Relaxed point defects in GaO3Zn3N (P3m1)

Each is one defect in a periodic cell, named by the atoms that it adds and removes. Nearby atoms may have rearranged, and its site needn't be the most stable one. Unless it was free, the lattice is the bulk crystal's, which may come from another functional.

Ga in place of one O atom (Ga10N9O26Zn27, charge +1), loosely relaxed in r2SCAN:
72
Lattice="9.6343 0 0 4.8171 8.3435 0 0 0 10.4616" pbc="T T T"
Ga 3.254 1.887 0.036
Ga 6.382 1.885 0.036
Ga 4.814 4.631 0.024
Ga 8.021 4.64 0.002
Ga 6.43 7.389 0.016
Ga 9.638 7.421 0.004
Ga 12.837 7.407 0.006
Ga 9.634 1.873 0.068
O 3.27 1.888 1.944
O 8.006 4.637 1.943
O 11.252 4.637 1.936
O 6.429 7.361 1.94
O 9.63 7.416 1.949
O 12.829 7.368 1.939
O 9.636 1.846 2.015
O 6.363 1.887 1.95
O 4.81 4.624 1.952
Zn 1.682 0.892 2.489
Zn 7.953 0.898 2.5
Zn 9.63 3.755 2.574
Zn 4.809 6.473 2.629
Zn 8.04 6.475 2.649
Zn 11.22 6.473 2.644
Zn 4.815 0.911 2.679
Zn 3.207 3.721 2.662
Zn 6.412 3.721 2.662
O 1.764 0.895 4.418
O 7.904 0.898 4.441
O 9.628 3.677 4.54
O 4.828 0.904 4.615
O 3.199 3.708 4.603
O 6.426 3.704 4.602
O 8.051 6.442 4.599
O 11.204 6.434 4.596
O 4.815 6.461 4.571
Zn 9.658 1.777 4.728
Zn 6.467 7.392 5.166
Zn 12.792 7.375 5.153
Zn 3.237 1.856 5.262
Zn 6.416 1.856 5.276
Zn 4.816 4.622 5.255
Zn 8.041 4.591 5.293
Zn 11.216 4.585 5.298
Zn 9.63 7.408 5.288
Ga 9.619 0.38 6.642
O 3.224 1.865 7.219
O 6.413 1.878 7.231
O 4.799 4.62 7.204
O 8.055 4.617 7.239
O 11.178 4.598 7.248
O 9.638 7.417 7.233
O 12.921 7.517 7.232
O 6.352 7.506 7.251
Zn 4.834 0.92 7.944
Zn 3.193 3.726 7.944
Zn 6.41 3.743 7.943
Zn 8.054 6.471 7.946
Zn 11.227 6.479 7.938
Zn 9.602 3.552 7.969
Zn 4.807 6.36 8.029
Zn 1.772 1.076 8.163
Zn 7.984 1.26 8.157
N 4.816 0.929 9.939
N 3.215 3.718 9.938
N 6.416 3.721 9.943
N 8.033 6.491 9.939
N 11.241 6.493 9.931
N 9.635 3.712 9.993
N 4.814 6.488 9.98
N 1.618 0.933 10.081
N 8.013 0.943 10.083
Ga 11.247 4.643 10.455

Ga in place of one O atom (Ga10N9O26Zn27, charge +3), loosely relaxed in r2SCAN:
72
Lattice="9.6343 0 0 4.8171 8.3435 0 0 0 10.4616" pbc="T T T"
Ga 4.823 4.672 0.032
Ga 8.03 4.673 0.033
Ga 9.655 7.488 0.056
Ga 12.832 7.488 0.06
Zn 1.609 0.923 1.76
O 3.27 1.909 1.85
O 6.426 1.855 1.925
O 9.582 1.91 1.854
O 11.239 4.674 1.895
O 4.807 4.655 1.984
O 8.04 4.652 1.984
O 12.863 7.449 2.003
O 9.622 7.45 1.999
Zn 4.812 0.975 2.633
Zn 8.038 0.975 2.634
Zn 3.162 3.71 2.582
Zn 6.422 3.695 2.589
Zn 9.684 3.71 2.588
Zn 8.073 6.468 2.644
Zn 11.241 6.508 2.627
O 6.424 7.549 2.577
Zn 4.774 6.465 2.658
Ga 6.427 8.013 4.442
O 3.129 3.632 4.54
O 9.716 3.643 4.544
O 6.426 3.724 4.548
O 4.77 0.956 4.58
O 8.089 0.952 4.58
O 11.243 6.511 4.575
O 7.841 6.613 4.748
O 5.008 6.613 4.756
Zn 3.094 1.769 5.226
Zn 6.431 1.839 5.23
Zn 9.745 1.785 5.236
Zn 4.728 4.454 5.163
Zn 8.119 4.484 5.156
Zn 11.243 4.678 5.278
Zn 9.636 7.44 5.254
Zn 12.847 7.44 5.259
Zn 6.413 6.12 6.274
O 4.916 4.776 7.106
O 7.925 4.782 7.106
O 3.216 1.925 7.169
O 6.427 1.937 7.167
O 9.634 1.925 7.177
O 11.239 4.715 7.211
O 9.68 7.487 7.184
O 12.8 7.49 7.187
O 6.423 7.413 7.756
Zn 4.844 0.989 7.888
Zn 8.002 0.989 7.897
Zn 1.608 1.077 7.89
Zn 3.213 3.779 7.878
Zn 9.625 3.783 7.875
Zn 6.422 3.705 7.989
Zn 11.239 6.562 7.978
Zn 4.512 6.487 8.078
Zn 8.329 6.489 8.076
N 4.839 0.961 9.889
N 8.018 0.963 9.896
N 3.23 3.791 9.872
N 9.622 3.792 9.871
Ga 6.426 7.43 9.882
N 1.61 1.002 10.027
N 6.428 3.758 9.967
N 4.785 6.526 10.028
N 8.068 6.525 10.03
N 11.244 6.559 9.974
Ga 3.295 1.952 10.349
Ga 6.426 1.886 10.443
Ga 9.561 1.953 10.35
Ga 11.243 4.695 10.413

Ga in place of one O atom (Ga10N9O26Zn27, charge -1), loosely relaxed in r2SCAN:
72
Lattice="9.6343 0 0 4.8171 8.3435 0 0 0 10.4616" pbc="T T T"
Ga 4.797 4.666 -0.001
Ga 9.634 7.415 0.025
Ga 12.841 7.434 0
Ga 6.432 1.878 0.065
O 3.295 1.876 1.791
O 9.542 1.901 1.813
O 11.216 4.632 1.907
O 4.802 4.682 1.946
O 7.997 4.662 1.901
O 6.411 7.421 1.85
O 12.852 7.432 1.947
O 6.416 1.872 1.996
O 9.649 7.399 1.958
Zn 1.581 0.959 2.461
Zn 3.2 3.687 2.543
Zn 4.769 0.93 2.649
Zn 8.047 0.948 2.643
Zn 6.414 3.743 2.629
Zn 9.603 3.697 2.62
Zn 7.995 6.515 2.606
Zn 11.259 6.468 2.612
Zn 4.845 6.538 2.65
Ga 1.944 1.873 4.547
O 3.149 3.572 4.502
O 9.431 3.963 4.535
O 8.035 6.524 4.539
O 5.017 0.766 4.576
O 8.067 0.964 4.597
O 6.326 3.718 4.57
O 11.418 6.394 4.551
O 4.925 6.554 4.604
Zn 4.708 4.629 5.219
Zn 11.194 4.552 5.247
Zn 9.771 7.189 5.166
Zn 6.529 7.624 5.242
Zn 6.432 1.885 5.253
Zn 7.831 4.752 5.297
Zn 12.929 7.45 5.275
Zn 9.418 2.137 5.368
Zn 3.531 0.902 5.874
O 9.611 7.47 7.137
O 6.447 1.903 7.196
O 4.782 4.657 7.164
O 7.964 4.686 7.231
O 11.218 4.666 7.196
O 6.369 7.429 7.231
O 12.803 7.435 7.212
O 9.542 1.912 7.296
O 3.357 1.84 7.553
Zn 1.563 0.981 7.876
Zn 6.37 3.739 7.942
Zn 3.194 3.755 7.915
Zn 9.594 3.79 7.923
Zn 4.779 6.496 7.911
Zn 8.003 6.546 7.917
Zn 11.212 6.504 7.932
Zn 7.991 0.919 7.957
Zn 5.021 0.895 8.078
N 8 0.937 9.942
N 1.586 0.957 9.9
N 3.202 3.751 9.924
N 9.61 3.752 9.91
N 4.798 6.507 9.914
N 8.028 6.522 9.916
N 11.235 6.506 9.938
N 4.861 0.918 10.012
N 6.397 3.721 9.95
Ga 3.226 1.872 10.336
Ga 9.608 1.889 10.372
Ga 11.224 4.647 10.432
Ga 8.005 4.667 10.432
Ga 6.406 7.445 10.387

Ga in place of one O atom (Ga10N9O26Zn27, charge -3), loosely relaxed in r2SCAN:
72
Lattice="9.6343 0 0 4.8171 8.3435 0 0 0 10.4616" pbc="T T T"
Ga 11.237 4.62 0.017
Ga 9.628 7.411 0.031
Ga 12.831 7.403 0.021
Ga 6.419 1.838 0.055
Ga 4.804 4.638 0.06
Ga 8.046 4.64 0.055
O 3.37 1.923 1.702
O 9.412 1.934 1.707
O 6.396 7.303 1.788
O 11.234 4.589 1.946
O 6.397 1.831 1.975
O 4.789 4.63 1.981
O 8.059 4.652 1.984
O 9.608 7.418 1.962
O 12.818 7.394 1.953
Zn 1.533 0.982 2.058
Zn 6.426 3.707 2.626
Zn 11.201 6.446 2.64
Zn 4.719 0.945 2.718
Zn 8.049 0.921 2.667
Zn 3.181 3.586 2.726
Zn 9.653 3.605 2.713
Zn 4.834 6.511 2.672
Zn 7.962 6.536 2.704
Ga 1.821 1.156 4.265
O 7.939 0.85 4.593
O 5.054 0.897 4.628
O 6.478 3.743 4.569
O 3.34 3.86 4.646
O 11.156 6.403 4.577
O 4.781 6.49 4.603
O 7.928 6.523 4.648
O 9.586 3.599 4.662
Zn 11.234 4.521 5.232
Zn 12.761 7.337 5.228
Zn 9.574 7.417 5.245
Zn 6.517 1.943 5.295
Zn 4.937 4.699 5.298
Zn 8.075 4.68 5.268
Zn 9.547 1.661 5.405
Zn 6.291 7.543 5.41
Zn 3.52 1.951 5.468
O 6.447 1.894 7.24
O 4.874 4.64 7.245
O 8.002 4.633 7.227
O 11.243 4.637 7.197
O 9.65 7.391 7.213
O 12.806 7.38 7.195
O 3.323 1.905 7.44
O 9.578 1.856 7.374
O 6.409 7.374 7.379
Zn 1.64 0.95 7.85
Zn 4.918 0.865 7.941
Zn 7.971 0.858 7.931
Zn 3.227 3.806 7.928
Zn 9.627 3.757 7.891
Zn 4.757 6.475 7.945
Zn 8.061 6.466 7.933
Zn 6.441 3.716 8.01
Zn 11.222 6.456 7.956
N 4.863 0.892 9.915
N 7.981 0.89 9.91
N 9.63 3.747 9.887
N 3.214 3.756 9.908
N 4.782 6.472 9.934
N 8.049 6.473 9.93
N 1.6 0.934 9.955
N 6.425 3.708 10.014
N 11.228 6.477 9.965
Ga 3.268 1.881 10.29
Ga 9.57 1.881 10.286
Ga 6.417 7.375 10.347

Ga in place of one O atom (Ga10N9O26Zn27, charge +2, atomic moments summing to 0.6 μB), relaxed in r2SCAN:
72
Lattice="9.6343 0 0 4.8171 8.3435 0 0 0 10.4616" pbc="T T T"
Ga 9.635 1.854 0.018
Ga 4.817 4.618 0.023
Ga 8.016 4.634 0.007
Ga 11.253 4.637 0.003
Ga 6.424 7.381 0.031
Ga 12.842 7.386 0.028
Ga 3.251 1.881 0.064
Ga 6.382 1.879 0.073
O 4.813 4.617 1.947
O 8.016 4.634 1.936
O 11.248 4.634 1.933
O 9.63 7.403 1.93
O 3.247 1.868 1.968
O 6.384 1.867 1.978
O 9.635 1.851 1.965
O 6.429 7.371 1.952
O 12.832 7.372 1.954
Zn 1.645 0.898 2.537
Zn 7.99 0.899 2.542
Zn 9.632 3.739 2.575
Zn 4.812 6.462 2.628
Zn 8.047 6.472 2.644
Zn 11.214 6.472 2.642
Zn 4.813 0.892 2.66
Zn 3.208 3.716 2.651
Zn 6.417 3.718 2.65
O 1.688 0.903 4.482
O 7.968 0.904 4.495
O 9.63 3.725 4.546
O 4.823 0.9 4.595
O 3.204 3.71 4.589
O 6.428 3.708 4.588
O 4.817 6.469 4.576
O 8.054 6.46 4.592
O 11.207 6.457 4.59
Zn 9.651 1.854 4.824
Zn 6.459 7.381 5.147
Zn 12.806 7.37 5.142
Zn 3.234 1.856 5.222
Zn 6.413 1.855 5.222
Zn 4.818 4.617 5.25
Zn 8.021 4.615 5.274
Zn 11.243 4.612 5.274
Zn 9.632 7.414 5.29
Ga 9.617 0.474 6.797
O 3.244 1.872 7.181
O 6.387 1.88 7.181
O 4.809 4.612 7.197
O 8.027 4.632 7.224
O 11.224 4.628 7.226
O 9.631 7.418 7.238
O 6.316 7.515 7.198
O 12.943 7.504 7.193
Zn 4.827 0.931 7.945
Zn 3.211 3.713 7.947
Zn 6.404 3.722 7.949
Zn 8.036 6.481 7.94
Zn 11.24 6.494 7.934
Zn 9.623 3.825 8.005
Zn 4.811 6.338 8.029
Zn 1.95 0.943 8.176
Zn 7.759 1.062 8.179
N 4.817 0.928 9.941
N 3.214 3.707 9.94
N 6.421 3.705 9.944
N 8.024 6.487 9.926
N 11.245 6.488 9.923
N 9.636 3.701 9.964
N 4.815 6.476 9.974
N 1.628 0.92 10.057
N 8.004 0.923 10.07
Ga 9.635 7.414 10.455

Ga in place of one O atom (Ga10N9O26Zn27, charge -2, atomic moments summing to 0.7 μB), loosely relaxed in r2SCAN:
72
Lattice="9.6343 0 0 4.8171 8.3435 0 0 0 10.4616" pbc="T T T"
Ga 8.041 4.64 0.041
Ga 11.243 4.629 0.017
Ga 9.641 7.409 0.019
Ga 12.844 7.408 0.023
Ga 6.425 1.839 0.053
Ga 4.807 4.641 0.062
O 3.389 1.934 1.736
O 9.443 1.939 1.715
O 6.417 7.297 1.786
Zn 1.589 0.985 2.026
O 6.419 1.831 1.981
O 4.791 4.64 1.991
O 8.048 4.643 1.967
O 11.245 4.608 1.951
O 9.634 7.413 1.954
O 12.849 7.411 1.962
Zn 6.426 3.709 2.625
Zn 11.236 6.466 2.636
Zn 4.765 0.928 2.674
Zn 8.077 0.935 2.668
Zn 3.184 3.619 2.703
Zn 9.65 3.627 2.681
Zn 4.858 6.52 2.679
Zn 7.988 6.52 2.669
Ga 1.62 1.053 4.269
O 4.905 0.918 4.617
O 7.963 0.912 4.611
O 3.286 3.731 4.647
O 6.425 3.712 4.572
O 9.572 3.736 4.62
O 4.834 6.474 4.623
O 8.027 6.47 4.609
O 11.253 6.456 4.575
Zn 11.236 4.58 5.229
Zn 9.638 7.39 5.238
Zn 6.437 1.899 5.285
Zn 4.867 4.658 5.29
Zn 7.998 4.658 5.286
Zn 12.854 7.394 5.25
Zn 9.479 1.907 5.445
Zn 6.448 7.421 5.427
Zn 3.395 1.893 5.478
O 6.421 1.878 7.226
O 4.846 4.615 7.234
O 7.99 4.616 7.235
O 11.243 4.644 7.189
O 9.657 7.391 7.199
O 12.825 7.39 7.204
O 3.276 1.877 7.416
O 9.567 1.871 7.39
O 6.416 7.352 7.385
Zn 1.603 0.923 7.88
Zn 4.891 0.863 7.944
Zn 7.955 0.867 7.939
Zn 3.207 3.784 7.938
Zn 9.633 3.779 7.919
Zn 4.759 6.45 7.947
Zn 8.082 6.454 7.937
Zn 6.419 3.699 8.008
Zn 11.238 6.468 7.953
N 4.861 0.897 9.918
N 7.987 0.895 9.914
N 3.216 3.751 9.917
N 9.636 3.754 9.902
N 4.789 6.471 9.933
N 8.061 6.473 9.925
N 1.607 0.934 9.981
N 6.42 3.705 10.01
N 11.242 6.481 9.961
Ga 3.275 1.884 10.307
Ga 9.572 1.887 10.292
Ga 6.426 7.365 10.345

Ga in place of one N atom (Ga10N8O27Zn27, charge +2), loosely relaxed in r2SCAN:
72
Lattice="9.6343 0 0 4.8171 8.3435 0 0 0 10.4616" pbc="T T T"
Ga 6.444 1.878 0.015
Ga 9.47 2.009 0.016
Ga 4.812 4.623 0.003
Ga 11.251 4.645 0.033
Ga 7.955 4.719 0.014
Ga 9.717 7.366 0.018
Ga 12.901 7.415 0.006
Ga 6.538 7.539 0.107
Ga 3.343 1.608 0.331
O 6.439 1.866 1.948
O 9.692 1.859 1.911
O 4.789 4.598 1.926
O 7.986 4.649 1.944
O 12.857 7.406 1.931
O 11.278 4.639 1.957
O 9.689 7.401 1.96
O 6.437 7.42 2.056
O 3.265 1.827 2.188
Zn 8.037 0.906 2.574
Zn 9.624 3.77 2.567
Zn 4.803 6.453 2.601
Zn 8.088 6.487 2.644
Zn 4.929 0.865 2.738
Zn 3.209 3.733 2.722
Zn 6.41 3.71 2.658
Zn 11.279 6.486 2.695
Zn 1.599 0.909 2.765
O 7.949 0.887 4.501
O 9.636 3.807 4.497
O 4.772 6.461 4.544
O 6.428 3.709 4.599
O 8.098 6.477 4.576
O 11.254 6.497 4.624
O 4.813 0.908 4.665
O 3.208 3.714 4.663
O 1.554 0.928 4.76
Zn 9.438 1.984 5.035
Zn 6.433 7.233 5.135
Zn 3.267 1.882 5.283
Zn 6.421 1.86 5.301
Zn 4.837 4.643 5.292
Zn 8.029 4.644 5.297
Zn 11.226 4.656 5.297
Zn 9.661 7.398 5.349
Zn 12.855 7.422 5.3
Zn 1.284 0.831 6.918
O 9.368 1.965 6.981
O 6.424 7.331 7.121
O 6.341 1.868 7.244
O 11.231 4.642 7.246
O 4.859 4.683 7.238
O 8.019 4.677 7.235
O 12.873 7.426 7.246
O 3.109 1.837 7.339
O 9.634 7.427 7.282
Zn 7.96 0.941 7.92
Zn 6.444 3.714 7.941
Zn 9.584 3.732 7.928
Zn 3.275 3.868 7.886
Zn 11.252 6.505 7.944
Zn 4.802 0.91 8.002
Zn 4.843 6.528 7.999
Zn 8.02 6.519 7.977
Ga 1.837 2.026 8.949
N 8.048 0.926 9.935
N 6.407 3.716 9.946
N 11.322 6.466 9.946
N 4.904 0.881 9.998
N 3.157 3.527 9.96
N 9.573 3.83 9.978
N 4.91 6.533 9.996
N 8.058 6.545 9.972

Ga in place of one N atom (Ga10N8O27Zn27, charge +4), loosely relaxed in r2SCAN:
72
Lattice="9.6343 0 0 4.8171 8.3435 0 0 0 10.4616" pbc="T T T"
Ga 6.428 1.871 0.015
Ga 4.837 4.62 0.04
Ga 8.02 4.626 0.017
Ga 11.258 4.65 0.03
Ga 12.841 7.385 0.029
Ga 9.403 1.985 0.082
Ga 9.683 7.378 0.075
Ga 3.443 1.998 0.215
Ga 6.41 7.13 0.218
O 6.398 1.849 1.935
O 9.652 1.84 1.946
O 11.272 4.626 1.949
O 8.015 4.654 1.937
O 12.864 7.385 1.946
O 4.82 4.627 1.969
O 9.649 7.406 1.985
O 3.203 1.836 2.053
O 6.431 7.431 2.053
Zn 7.979 0.88 2.595
Zn 9.645 3.766 2.592
Zn 4.862 0.885 2.716
Zn 6.426 3.7 2.655
Zn 3.219 3.753 2.72
Zn 4.776 6.45 2.715
Zn 8.087 6.463 2.711
Zn 11.26 6.47 2.672
Zn 1.58 0.941 2.753
O 7.93 0.875 4.522
O 9.629 3.83 4.52
O 4.815 0.896 4.646
O 6.426 3.71 4.592
O 8.063 6.512 4.641
O 11.268 6.477 4.6
O 1.555 0.965 4.744
O 3.223 3.707 4.66
O 4.829 6.484 4.654
Zn 9.299 2.055 5.056
Zn 3.309 1.889 5.236
Zn 6.449 7.327 5.196
Zn 6.399 1.874 5.288
Zn 4.843 4.624 5.335
Zn 8.004 4.655 5.288
Zn 11.244 4.652 5.304
Zn 9.699 7.387 5.31
Zn 12.839 7.409 5.3
Zn 1.274 1.104 6.725
O 9.347 2.022 7.067
O 6.379 1.88 7.229
O 11.243 4.596 7.246
O 7.982 4.659 7.228
O 12.88 7.424 7.243
O 4.797 4.647 7.276
O 9.666 7.392 7.257
O 3.059 1.703 7.428
O 6.478 7.629 7.446
Zn 4.933 0.868 7.936
Zn 7.963 0.915 7.931
Zn 9.604 3.768 7.94
Zn 8.128 6.416 7.943
Zn 11.292 6.455 7.945
Zn 3.202 3.717 7.97
Zn 6.404 3.717 7.954
Zn 4.806 6.49 7.972
Ga 2.313 0.53 8.856
N 8.021 0.893 9.938
N 9.652 3.727 9.945
N 11.253 6.479 9.949
N 4.809 0.889 9.959
N 3.219 3.71 9.975
N 6.429 3.705 9.956
N 4.819 6.476 9.976
N 8.046 6.511 9.966

Ga in place of one N atom (Ga10N8O27Zn27, charge +6), loosely relaxed in r2SCAN:
72
Lattice="9.6343 0 0 4.8171 8.3435 0 0 0 10.4616" pbc="T T T"
Ga 6.42 1.808 0.021
Ga 6.424 6.964 0.139
Ga 9.653 7.391 0.064
Ga 12.828 7.394 0.061
Ga 11.241 4.727 0.164
Ga 3.578 1.991 0.273
Ga 9.267 1.989 0.275
O 6.419 1.796 1.937
O 4.767 4.563 1.871
O 8.078 4.556 1.872
O 6.424 7.418 1.931
O 11.237 4.62 2.027
O 9.647 7.406 1.965
O 12.827 7.409 1.962
O 3.193 1.841 2.055
O 9.652 1.838 2.055
Zn 6.418 3.663 2.577
Zn 4.759 6.432 2.594
Zn 8.08 6.425 2.595
Zn 4.868 0.862 2.747
Zn 7.97 0.865 2.749
Zn 11.237 6.499 2.734
Zn 1.605 0.87 2.78
Zn 3.2 3.743 2.776
Zn 9.643 3.739 2.778
O 6.424 3.663 4.498
O 4.768 6.488 4.502
O 8.088 6.481 4.503
O 4.817 0.922 4.669
O 8.033 0.924 4.67
O 3.204 3.747 4.701
O 9.646 3.744 4.702
O 11.244 6.479 4.663
O 1.611 0.916 4.774
Zn 6.43 7.2 5.111
Zn 3.289 1.915 5.212
Zn 9.564 1.911 5.217
Zn 4.892 4.657 5.161
Zn 7.96 4.651 5.161
Zn 6.425 1.868 5.307
Zn 9.638 7.399 5.303
Zn 12.853 7.399 5.304
Zn 11.242 4.674 5.354
Zn 1.61 0.742 6.953
O 5.008 4.773 7.104
O 7.83 4.777 7.104
O 6.425 7.276 7.105
O 6.422 1.845 7.259
O 9.63 7.435 7.255
O 12.848 7.434 7.254
O 9.8 1.979 7.448
O 11.235 4.505 7.4
O 3.043 1.983 7.453
Zn 3.534 3.968 7.757
Zn 9.298 3.955 7.75
Zn 4.814 0.924 7.945
Zn 8.028 0.923 7.944
Zn 6.418 3.68 7.923
Zn 4.82 6.564 7.93
Zn 8.026 6.562 7.933
Zn 11.238 6.558 7.98
Ga 11.24 2.852 8.543
N 4.808 0.881 9.95
N 8.035 0.887 9.948
N 3.07 3.607 9.866
N 9.783 3.599 9.861
N 6.424 3.656 9.924
N 4.778 6.445 9.928
N 8.072 6.441 9.93
N 11.241 6.485 9.97
Ga 4.82 4.587 10.43
Ga 8.024 4.586 10.432

Ga in place of one N atom (Ga10N8O27Zn27, charge -2), loosely relaxed in r2SCAN:
72
Lattice="9.6343 0 0 4.8171 8.3435 0 0 0 10.4616" pbc="T T T"
Ga 6.431 1.87 0.025
Ga 9.507 1.88 0.048
Ga 4.839 4.633 0.022
Ga 8.029 4.636 0.013
Ga 3.347 1.902 0.056
Ga 6.41 7.32 0.114
O 6.428 1.879 1.977
O 9.565 1.873 2.04
O 4.846 4.609 1.977
O 8.002 4.608 1.971
O 11.239 4.641 1.956
O 9.659 7.393 1.959
O 12.814 7.391 1.956
O 3.293 1.88 2.055
O 6.417 7.313 2.086
Zn 1.614 0.918 2.482
Zn 4.87 0.884 2.644
Zn 7.983 0.882 2.641
Zn 3.21 3.744 2.634
Zn 9.633 3.74 2.629
Zn 8.082 6.447 2.642
Zn 6.424 3.702 2.719
Zn 4.752 6.448 2.65
Zn 11.235 6.466 2.698
O 1.612 0.936 4.507
O 4.883 0.881 4.577
O 7.966 0.877 4.571
O 3.214 3.778 4.568
O 9.635 3.785 4.562
O 4.759 6.46 4.583
O 8.09 6.461 4.577
O 11.241 6.485 4.638
O 6.424 3.704 4.661
Zn 9.578 1.886 5.04
Zn 3.276 1.885 5.075
Zn 6.427 7.366 5.081
Zn 11.244 4.628 5.332
Zn 6.429 1.843 5.36
Zn 4.812 4.64 5.361
Zn 8.038 4.642 5.358
Zn 9.638 7.411 5.351
Zn 12.846 7.409 5.352
O 3.348 1.94 6.992
O 9.472 1.949 6.959
O 6.417 7.329 7.008
Zn 1.579 0.998 7.313
O 6.419 1.851 7.285
O 11.241 4.616 7.267
O 4.812 4.66 7.288
O 8.03 4.667 7.286
O 9.623 7.426 7.282
O 12.852 7.419 7.283
Zn 4.757 0.957 7.988
Zn 8.082 0.953 7.973
Zn 3.211 3.649 7.993
Zn 9.628 3.648 7.974
Zn 6.422 3.714 7.961
Zn 4.882 6.544 7.992
Zn 11.234 6.478 7.968
Zn 7.956 6.553 7.992
Ga 1.633 0.94 9.55
N 4.914 0.918 9.993
N 7.946 0.911 9.982
N 6.433 3.71 9.976
N 9.601 3.745 9.98
N 3.261 3.771 9.997
N 4.79 6.432 9.994
N 8.049 6.445 9.995
N 11.235 6.47 9.967
Ga 11.241 4.611 10.457
Ga 9.633 7.409 10.459
Ga 12.842 7.4 10.454

Ga in place of one N atom (Ga10N8O27Zn27, charge +3, atomic moments summing to 0.7 μB), loosely relaxed in r2SCAN:
72
Lattice="9.6343 0 0 4.8171 8.3435 0 0 0 10.4616" pbc="T T T"
Ga 6.468 1.883 0.02
Ga 7.984 4.7 0.007
Ga 11.237 4.673 0.047
Ga 9.688 7.4 0.026
Ga 12.86 7.426 0.007
Ga 9.466 2.001 0.079
Ga 6.466 7.372 0.076
Ga 3.497 1.848 0.326
O 4.788 4.603 1.918
O 8.007 4.644 1.933
O 12.851 7.426 1.928
O 6.431 1.861 1.954
O 9.683 1.857 1.956
O 11.26 4.645 1.962
O 6.43 7.437 1.995
O 9.66 7.43 1.957
O 3.246 1.849 2.155
Zn 8.022 0.91 2.632
Zn 9.626 3.766 2.626
Zn 4.785 6.46 2.591
Zn 8.079 6.481 2.635
Zn 6.415 3.714 2.65
Zn 3.198 3.769 2.739
Zn 11.262 6.504 2.664
Zn 1.599 0.909 2.763
Zn 4.911 0.879 2.759
O 9.641 3.782 4.549
O 4.752 6.453 4.525
O 7.974 0.913 4.558
O 6.426 3.717 4.587
O 8.103 6.463 4.558
O 11.245 6.514 4.594
O 4.804 0.933 4.682
O 3.194 3.724 4.673
O 1.57 0.904 4.755
Zn 9.47 1.972 5.125
Zn 6.425 7.187 5.088
Zn 3.252 1.9 5.267
Zn 6.423 1.879 5.306
Zn 4.838 4.639 5.285
Zn 8.026 4.637 5.295
Zn 11.218 4.69 5.298
Zn 9.654 7.407 5.315
Zn 12.843 7.421 5.291
Zn 1.357 0.723 6.881
O 9.52 1.918 7.109
O 6.425 7.235 7.089
O 6.372 1.867 7.248
O 4.845 4.643 7.229
O 8.03 4.643 7.231
O 11.224 4.663 7.247
O 12.866 7.434 7.236
O 9.622 7.441 7.256
O 3.038 1.821 7.395
Zn 7.984 0.939 7.926
Zn 6.442 3.714 7.942
Zn 9.605 3.759 7.939
Zn 3.241 3.877 7.879
Zn 4.812 6.492 7.949
Zn 8.042 6.489 7.943
Zn 11.239 6.53 7.938
Zn 4.818 0.916 7.966
Ga 1.852 1.919 8.987
N 8.057 0.933 9.937
N 3.164 3.6 9.947
N 6.418 3.721 9.947
N 8.052 6.544 9.95
N 11.282 6.489 9.943
N 4.895 0.91 9.977
N 9.604 3.797 9.972
N 4.847 6.517 9.957
Ga 4.824 4.636 10.457

Ga in place of one N atom (Ga10N8O27Zn27, charge +5, atomic moments summing to 0.6 μB), loosely relaxed in r2SCAN:
72
Lattice="9.6343 0 0 4.8171 8.3435 0 0 0 10.4616" pbc="T T T"
Ga 6.421 1.833 0.035
Ga 12.825 7.413 0.049
Ga 11.241 4.744 0.145
Ga 6.423 7.101 0.11
Ga 9.653 7.409 0.051
Ga 3.412 1.907 0.194
Ga 9.428 1.908 0.2
O 4.776 4.58 1.89
O 8.07 4.575 1.891
O 3.186 1.834 2.037
O 6.419 1.811 1.95
O 9.658 1.833 2.041
O 11.238 4.627 2.014
O 6.423 7.426 1.951
O 9.652 7.41 1.961
O 12.823 7.412 1.959
Zn 6.42 3.675 2.585
Zn 4.764 6.444 2.59
Zn 8.075 6.44 2.589
Zn 4.851 0.881 2.718
Zn 7.986 0.882 2.718
Zn 3.202 3.723 2.734
Zn 9.642 3.723 2.738
Zn 11.237 6.498 2.732
Zn 1.605 0.883 2.791
O 6.425 3.671 4.513
O 4.766 6.485 4.507
O 8.089 6.479 4.507
O 4.816 0.924 4.652
O 8.035 0.926 4.652
O 3.202 3.738 4.671
O 9.647 3.735 4.674
O 11.245 6.464 4.667
O 1.61 0.915 4.79
Zn 6.43 7.205 5.11
Zn 3.294 1.916 5.241
Zn 9.56 1.912 5.244
Zn 7.975 4.648 5.173
Zn 4.877 4.652 5.171
Zn 6.426 1.864 5.298
Zn 9.641 7.403 5.296
Zn 12.849 7.405 5.297
Zn 11.243 4.649 5.365
Zn 1.608 0.727 6.981
O 4.982 4.756 7.117
O 7.857 4.758 7.118
O 6.427 7.256 7.104
O 9.635 7.427 7.248
O 12.844 7.428 7.248
O 6.422 1.846 7.251
O 3.063 1.967 7.421
O 9.782 1.964 7.425
O 11.236 4.468 7.405
Zn 9.325 3.945 7.812
Zn 3.511 3.95 7.813
Zn 6.419 3.683 7.931
Zn 4.816 6.554 7.939
Zn 8.032 6.551 7.945
Zn 4.823 0.918 7.954
Zn 8.019 0.918 7.955
Zn 11.238 6.523 7.966
Ga 1.605 2.739 8.63
N 9.754 3.646 9.876
N 3.097 3.653 9.88
N 6.424 3.671 9.927
N 4.783 6.467 9.938
N 8.062 6.461 9.942
N 4.809 0.903 9.955
N 8.035 0.909 9.956
N 11.24 6.503 9.957
Ga 4.83 4.6 10.449
Ga 8.016 4.596 10.45
